Relaxed surfaces of Ga4Te3Se (P63/mmc)

Miller indices refer to the conventional cell with roughly a = 8.0 Å, c = 16.7 Å. A slab's termination, or an adsorbate's site, needn't be the most stable one. Unless it was free, the lattice is the bulk crystal's, which may come from another functional.

A (0001) slab (16 Ga, 4 Se and 12 Te atoms), relaxed in r2SCAN+rVV10:
32
Lattice="7.9977 0 0 -3.9989 6.9263 0 0 0 27.561" pbc="T T F"
Te 1.997 1.153 7.115
Te 6.001 1.153 7.115
Te 3.999 4.62 7.115
Se 0 4.618 7.274
Ga 0 0 8.398
Ga -1.935 3.5 8.378
Ga 1.935 3.5 8.378
Ga 0 6.852 8.378
Ga 0 0 10.818
Ga -1.936 3.5 10.808
Ga 1.936 3.5 10.808
Ga 0 6.853 10.808
Se 0 4.618 11.914
Te 2.007 1.159 12.08
Te 5.991 1.159 12.08
Te 3.999 4.609 12.08
Te 0 2.317 15.481
Te -1.992 5.768 15.481
Te 1.992 5.768 15.481
Se 3.999 2.309 15.647
Ga 0 0 16.743
Ga 3.999 0.073 16.753
Ga 2.063 3.427 16.753
Ga 5.935 3.427 16.753
Ga 0 0 19.163
Ga 3.999 0.074 19.183
Ga 2.064 3.426 19.183
Ga 5.934 3.426 19.183
Se 3.999 2.309 20.287
Te 0 2.306 20.446
Te -2.002 5.773 20.446
Te 2.002 5.773 20.446
